Relaxed crystal structures

CuMn7O12 (P1), relaxed in r2SCAN:
{"group": "P1", "cell": {"a": 5.395, "b": 11.003, "c": 5.471, "alpha": 53.32, "beta": 54.35, "gamma": 54.39}, "sites": [["Cu", "1a", 0.366, 0.175, 0.361], ["Mn", "1a", 0.3693, 0.6682, 0.3665], ["Mn", "1a", 0.6679, 0.3034, 0.6403], ["Mn", "1a", 0.6484, 0.8181, 0.6237], ["Mn", "1a", 0.1754, 0.0702, 0.1505], ["Mn", "1a", 0.1658, 0.5725, 0.1605], ["Mn", "1a", 0.8502, 0.4111, 0.8488], ["Mn", "1a", 0.8549, 0.9121, 0.8319], ["O", "1a", 0.5744, 0.4652, 0.2217], ["O", "1a", 0.5839, 0.9606, 0.1996], ["O", "1a", 0.2352, 0.2694, 0.9572], ["O", "1a", 0.2316, 0.7724, 0.945], ["O", "1a", 0.9762, 0.0957, 0.5525], ["O", "1a", 0.9672, 0.6015, 0.5593], ["O", "1a", 0.4471, 0.0237, 0.7673], ["O", "1a", 0.4418, 0.5182, 0.792], ["O", "1a", 0.7873, 0.2102, 0.0556], ["O", "1a", 0.7868, 0.7124, 0.0461], ["O", "1a", 0.0456, 0.388, 0.4475], ["O", "1a", 0.0637, 0.8827, 0.4301]]}

CuMn5Ge2O12 (P1), relaxed in r2SCAN:
{"group": "P1", "cell": {"a": 4.949, "b": 4.982, "c": 9.775, "alpha": 102.76, "beta": 75.23, "gamma": 119.37}, "sites": [["Cu", "1a", 0.205, 0.818, 0.456], ["Mn", "1a", 0.8496, 0.2145, 0.5399], ["Mn", "1a", 0.3366, 0.6984, 0.0543], ["Mn", "1a", 0.7001, 0.3364, 0.9642], ["Mn", "1a", 0.9272, 0.0769, 0.245], ["Mn", "1a", 0.5857, 0.4222, 0.2697], ["Ge", "1a", 0.456, 0.6114, 0.7396], ["Ge", "1a", 0.1128, 0.9554, 0.7666], ["O", "1a", 0.2002, 0.1428, 0.377], ["O", "1a", 0.8562, 0.4027, 0.3713], ["O", "1a", 0.5915, 0.7951, 0.3691], ["O", "1a", 0.7297, 0.6837, 0.8678], ["O", "1a", 0.3722, 0.9289, 0.8668], ["O", "1a", 0.1175, 0.3248, 0.8662], ["O", "1a", 0.8393, 0.8898, 0.6383], ["O", "1a", 0.1858, 0.6278, 0.6396], ["O", "1a", 0.4596, 0.2454, 0.6473], ["O", "1a", 0.3136, 0.3536, 0.1425], ["O", "1a", 0.6652, 0.0989, 0.1432], ["O", "1a", 0.9237, 0.7057, 0.1428]]}

CuNiMn6O12 (P1), relaxed in r2SCAN:
{"group": "P1", "cell": {"a": 5.365, "b": 10.942, "c": 5.405, "alpha": 53.4, "beta": 54.47, "gamma": 54.25}, "sites": [["Cu", "1a", 0.366, 0.175, 0.361], ["Ni", "1a", 0.367, 0.6699, 0.3561], ["Mn", "1a", 0.6662, 0.3073, 0.642], ["Mn", "1a", 0.6584, 0.8136, 0.6327], ["Mn", "1a", 0.1764, 0.0695, 0.1526], ["Mn", "1a", 0.1684, 0.5718, 0.1566], ["Mn", "1a", 0.8528, 0.4156, 0.844], ["Mn", "1a", 0.8574, 0.911, 0.8368], ["O", "1a", 0.5744, 0.4662, 0.2242], ["O", "1a", 0.5849, 0.9593, 0.2093], ["O", "1a", 0.2376, 0.2703, 0.9574], ["O", "1a", 0.2374, 0.7709, 0.9482], ["O", "1a", 0.9724, 0.0962, 0.5571], ["O", "1a", 0.9664, 0.6024, 0.5594], ["O", "1a", 0.4501, 0.0231, 0.7675], ["O", "1a", 0.4468, 0.5223, 0.7782], ["O", "1a", 0.7905, 0.213, 0.0509], ["O", "1a", 0.7851, 0.7117, 0.0498], ["O", "1a", 0.0551, 0.3866, 0.4449], ["O", "1a", 0.0697, 0.8798, 0.4307]]}

CuMn7O12 (P1), relaxed in r2SCAN:
{"group": "P1", "cell": {"a": 4.926, "b": 4.953, "c": 9.693, "alpha": 102.91, "beta": 75.21, "gamma": 119.35}, "sites": [["Cu", "1a", 0.205, 0.818, 0.459], ["Mn", "1a", 0.8505, 0.2112, 0.5399], ["Mn", "1a", 0.3399, 0.6934, 0.047], ["Mn", "1a", 0.7033, 0.3317, 0.959], ["Mn", "1a", 0.93, 0.0745, 0.2418], ["Mn", "1a", 0.5884, 0.4199, 0.2672], ["Mn", "1a", 0.4561, 0.6082, 0.7406], ["Mn", "1a", 0.1157, 0.9493, 0.7599], ["O", "1a", 0.2031, 0.1411, 0.3747], ["O", "1a", 0.8591, 0.4015, 0.3693], ["O", "1a", 0.5937, 0.7939, 0.3672], ["O", "1a", 0.7295, 0.6761, 0.867], ["O", "1a", 0.3753, 0.9297, 0.8669], ["O", "1a", 0.1169, 0.3223, 0.8653], ["O", "1a", 0.84, 0.8891, 0.6346], ["O", "1a", 0.183, 0.6182, 0.6354], ["O", "1a", 0.4675, 0.2424, 0.6441], ["O", "1a", 0.3167, 0.3524, 0.1385], ["O", "1a", 0.6663, 0.0941, 0.1388], ["O", "1a", 0.9278, 0.702, 0.1389]]}

CuMn7O12 (Imm2), relaxed in r2SCAN:
{"group": "Imm2", "cell": {"a": 7.257, "b": 7.297, "c": 7.285}, "sites": [["Mn", "2a", 0, 0, 0.06], ["Cu", "2a", 0, 0, 0.5071], ["Mn", "2b", 0, 0.5, 0.0128], ["Mn", "2b", 0, 0.5, 0.5106], ["Mn", "8e", 0.2534, 0.2527, 0.2602], ["O", "4d", 0, 0.1799, 0.3088], ["O", "4d", 0, 0.1868, 0.695], ["O", "4c", 0.3042, 0, 0.1882], ["O", "4c", 0.3096, 0, 0.8285], ["O", "8e", 0.1763, 0.304, 0.0091]]}
